Relaxed structures: AlN

Shear strain was applied to AlN between [110] and [001]. The strain is the decrease of the right angle between them, in hundredths of a radian. Only the atoms relaxed in the strained cells.

AlN (F-43m), +1.12% shear strain between [110] and [001], relaxed in r2SCAN (VASP):
{"group": "Cm", "cell": {"a": 5.32, "b": 3.088, "c": 3.088, "beta": 124.84}, "sites": [["Al", "2a", 0, 0, 0.999], ["N", "2a", 0.25, 0.5, 0.251]]}

AlN (F-43m), +1.12% shear strain between [110] and [001], relaxed in PBEsol (Quantum ESPRESSO):
{"group": "Cm", "cell": {"a": 5.336, "b": 3.097, "c": 3.097, "beta": 124.84}, "sites": [["Al", "2a", 0, 0, 0.9989], ["N", "2a", 0.25, 0.5, 0.2511]]}

AlN (F-43m), +1.12% shear strain between [110] and [001], relaxed in AM05 (VASP):
{"group": "Cm", "cell": {"a": 5.332, "b": 3.095, "c": 3.095, "beta": 124.84}, "sites": [["Al", "2a", 0, 0, 0.9989], ["N", "2a", 0.25, 0.5, 0.2511]]}

AlN (F-43m), +1.12% shear strain between [110] and [001], relaxed in vdW-DF-cx (SIESTA):
{"group": "Cm", "cell": {"a": 5.357, "b": 3.11, "c": 3.11, "beta": 124.84}, "sites": [["Al", "2a", 0, 0, 0.9988], ["N", "2a", 0.25, 0.5, 0.2512]]}

AlN (F-43m), +2.25% shear strain between [110] and [001], relaxed in r2SCAN (VASP):
{"group": "Cm", "cell": {"a": 5.292, "b": 3.088, "c": 3.088, "beta": 124.4}, "sites": [["Al", "2a", 0.0001, 0, 0.9979], ["N", "2a", 0.2499, 0.5, 0.2521]]}

AlN (F-43m), +2.25% shear strain between [110] and [001], relaxed in PBEsol (Quantum ESPRESSO):
{"group": "Cm", "cell": {"a": 5.307, "b": 3.097, "c": 3.097, "beta": 124.4}, "sites": [["Al", "2a", 0.0001, 0, 0.9978], ["N", "2a", 0.2499, 0.5, 0.2522]]}

AlN (F-43m), +2.25% shear strain between [110] and [001], relaxed in AM05 (VASP):
{"group": "Cm", "cell": {"a": 5.303, "b": 3.095, "c": 3.095, "beta": 124.4}, "sites": [["Al", "2a", 0.0001, 0, 0.9978], ["N", "2a", 0.2499, 0.5, 0.2522]]}

AlN (F-43m), +2.25% shear strain between [110] and [001], relaxed in vdW-DF-cx (SIESTA):
{"group": "Cm", "cell": {"a": 5.329, "b": 3.11, "c": 3.11, "beta": 124.4}, "sites": [["Al", "2a", 0.0001, 0, 0.9977], ["N", "2a", 0.2499, 0.5, 0.2523]]}

AlN (F-43m), +3.38% shear strain between [110] and [001], relaxed in r2SCAN (VASP):
{"group": "Cm", "cell": {"a": 5.263, "b": 3.088, "c": 3.088, "beta": 123.97}, "sites": [["Al", "2a", 0.0002, 0, 0.997], ["N", "2a", 0.2498, 0.5, 0.253]]}

AlN (F-43m), +3.38% shear strain between [110] and [001], relaxed in PBEsol (Quantum ESPRESSO):
{"group": "Cm", "cell": {"a": 5.279, "b": 3.097, "c": 3.098, "beta": 123.97}, "sites": [["Al", "2a", 0.0001, 0, 0.9967], ["N", "2a", 0.2499, 0.5, 0.2533]]}

AlN (F-43m), +3.38% shear strain between [110] and [001], relaxed in AM05 (VASP):
{"group": "Cm", "cell": {"a": 5.275, "b": 3.095, "c": 3.095, "beta": 123.97}, "sites": [["Al", "2a", 0.0001, 0, 0.9967], ["N", "2a", 0.2499, 0.5, 0.2533]]}

AlN (F-43m), +3.38% shear strain between [110] and [001], relaxed in vdW-DF-cx (SIESTA):
{"group": "Cm", "cell": {"a": 5.3, "b": 3.11, "c": 3.11, "beta": 123.97}, "sites": [["Al", "2a", 0.0001, 0, 0.9966], ["N", "2a", 0.2499, 0.5, 0.2534]]}
